Relaxed structures: F-43m InAs(110) on P63/mmc BaAgP(10-10)

3 cells of InAs(110) on 2 of BaAgP(10-10), with [1-10] along [1-210]; the film is strained by +4.2% and −2.9% in the plane and +0.4% along its normal. The learned potential PET-MAD placed the film on the substrate, for up to three pairs of terminations. DFT then relaxed up to 6 Å on each side of the interface, with the rest of the substrate held and the rest of the film rigid, and the same atoms of each slab alone.

The interface (24 Ag, 33 As, 24 Ba, 33 In and 24 P atoms), relaxed in r2SCAN+rVV10:
138
Lattice="4.4837 0 0 0 17.7294 0 0 0 60.48" pbc="T T F"
Ag 2.243 6.646 6.758
Ag 2.243 15.511 6.758
P 0.002 6.645 7.723
P 0.002 15.51 7.723
Ba 2.246 0.033 9.038
Ba 2.241 4.402 9.04
Ba 2.246 8.897 9.038
Ba 2.241 13.267 9.04
P 0 2.22 10.263
Ag 4.482 6.648 10.297
P 0 11.084 10.263
Ag 4.482 15.512 10.297
Ag 2.246 2.215 11.614
P 2.24 6.653 11.566
Ag 2.246 11.08 11.614
P 2.24 15.518 11.566
Ba 0 0 12.893
Ba 0 4.432 12.893
Ba 0 8.865 12.893
Ba 0 13.297 12.893
P 2.242 2.216 14.187
Ag 2.242 6.649 14.187
P 2.242 11.081 14.187
Ag 2.242 15.513 14.187
Ag 0 2.216 15.481
P 0 6.649 15.481
Ag 0 11.081 15.481
P 0 15.513 15.481
Ba 2.242 0 16.776
Ba 2.242 4.432 16.776
Ba 2.242 8.865 16.776
Ba 2.242 13.297 16.776
P 0 2.216 18.07
Ag 0 6.649 18.07
P 0 11.081 18.07
Ag 0 15.513 18.07
Ag 2.242 2.216 19.364
P 2.242 6.649 19.364
Ag 2.242 11.081 19.364
P 2.242 15.513 19.364
Ba 0 0 20.659
Ba 0 4.432 20.659
Ba 0 8.865 20.659
Ba 0 13.297 20.659
P 2.242 2.216 21.953
Ag 2.242 6.649 21.953
P 2.242 11.081 21.953
Ag 2.242 15.513 21.953
Ag 0 2.216 23.247
P 0 6.649 23.247
Ag 0 11.081 23.247
P 0 15.513 23.247
Ba 2.242 0 24.542
Ba 2.242 4.432 24.542
Ba 2.242 8.865 24.542
Ba 2.242 13.297 24.542
Ag 0 15.531 25.749
P 0 2.261 25.926
Ag 0 6.658 25.867
P 0.001 11.032 25.861
P 2.242 15.549 26.99
Ag 2.242 11.161 27.052
Ag 2.242 2.063 27.172
P 2.242 6.625 27.23
Ba 0 4.458 28.442
Ba 0.001 17.473 28.443
Ba 0.001 8.893 28.497
Ba 0.001 13.709 28.482
P 2.243 11.581 29.525
P 2.243 1.613 29.783
Ag 0.001 11.456 30.626
Ag 0.001 2.092 30.714
As 0.002 15.793 31.433
In 2.244 17.352 31.619
As 4.482 4.416 31.877
As 0.003 9.047 31.956
In 2.244 10.623 32.108
In 2.24 5.558 32.587
In 0.002 14.357 33.705
As 2.244 12.788 33.784
As 2.243 1.071 33.903
In 0.001 2.535 33.914
In 0.002 8.474 34.458
As 2.244 7.128 34.575
In 2.243 11.577 36.132
As 0.002 15.774 36.061
In 2.244 17.29 36.149
As 0.002 3.924 36.184
In 2.244 5.301 36.408
As 0.002 10.169 36.383
As 2.243 1.091 38.382
In 0.003 2.534 38.382
As 2.243 7 38.382
In 0.003 8.443 38.382
As 2.243 12.91 38.382
In 0.003 14.353 38.382
As 0.001 4.045 40.542
In 2.244 5.488 40.543
As 0.001 9.955 40.542
In 2.244 11.398 40.543
As 0.001 15.865 40.542
In 2.244 17.308 40.543
As 2.243 1.091 42.703
In 0.003 2.534 42.703
As 2.243 7 42.703
In 0.003 8.443 42.703
As 2.243 12.91 42.703
In 0.003 14.353 42.703
As 0.001 4.045 44.863
In 2.244 5.488 44.863
As 0.001 9.955 44.863
In 2.244 11.398 44.863
As 0.001 15.865 44.863
In 2.244 17.308 44.863
As 2.243 1.091 47.023
In 0.003 2.534 47.024
As 2.243 7 47.023
In 0.003 8.443 47.024
As 2.243 12.91 47.023
In 0.003 14.353 47.024
As 0.003 4.019 49.201
In 2.246 5.472 49.152
As 0.003 9.929 49.201
In 2.246 11.382 49.152
As 0.003 15.839 49.201
In 2.246 17.292 49.152
As 2.243 1.102 51.315
As 2.243 7.012 51.315
As 2.243 12.922 51.315
In 0.003 2.542 51.414
In 0.003 8.452 51.414
In 0.003 14.362 51.414
In 2.241 5.055 53.038
In 2.241 10.964 53.038
In 2.241 16.874 53.038
As 4.483 3.821 53.74
As 4.483 9.731 53.74
As 4.483 15.64 53.74

The strained slab of F-43m InAs(110) alone (33 As and 33 In atoms), relaxed in r2SCAN+rVV10:
66
Lattice="4.4837 0 0 0 17.7294 0 0 0 35.84" pbc="T T F"
As 4.483 3.826 6.873
As 0 9.736 6.873
As 0 15.645 6.874
In 2.241 5.045 7.583
In 2.241 10.955 7.584
In 2.241 16.864 7.585
In 0.001 2.547 9.197
In 0.001 8.457 9.197
In 0.001 14.366 9.198
As 2.242 1.099 9.31
As 2.242 7.009 9.309
As 2.243 12.918 9.309
As 0.001 4.02 11.418
As 0.001 9.93 11.418
As 0.001 15.84 11.418
In 2.243 5.47 11.468
In 2.243 11.379 11.469
In 2.243 17.289 11.469
As 2.244 1.093 13.6
In 0.003 2.536 13.6
As 2.244 7.003 13.6
In 0.003 8.446 13.6
As 2.244 12.913 13.6
In 0.003 14.356 13.6
As 0.002 4.048 15.76
In 2.245 5.491 15.76
As 0.002 9.958 15.76
In 2.245 11.401 15.76
As 0.002 15.868 15.76
In 2.245 17.311 15.76
As 2.244 1.093 17.92
In 0.003 2.536 17.921
As 2.244 7.003 17.92
In 0.003 8.446 17.921
As 2.244 12.913 17.92
In 0.003 14.356 17.921
As 0.002 4.048 20.081
In 2.245 5.491 20.081
As 0.002 9.958 20.081
In 2.245 11.401 20.081
As 0.002 15.868 20.081
In 2.245 17.311 20.081
As 2.244 1.093 22.241
In 0.003 2.536 22.241
As 2.244 7.003 22.241
In 0.003 8.446 22.241
As 2.244 12.913 22.241
In 0.003 14.356 22.241
As 0.003 4.021 24.418
In 2.246 5.475 24.37
As 0.003 9.931 24.418
In 2.246 11.384 24.37
As 0.003 15.841 24.418
In 2.246 17.294 24.37
As 2.243 1.105 26.533
As 2.243 7.014 26.533
As 2.243 12.924 26.533
In 0.003 2.545 26.632
In 0.003 8.455 26.632
In 0.003 14.365 26.632
In 2.241 5.057 28.256
In 2.241 10.967 28.256
In 2.241 16.877 28.256
As 4.483 3.823 28.957
As 4.483 9.733 28.957
As 4.483 15.643 28.957
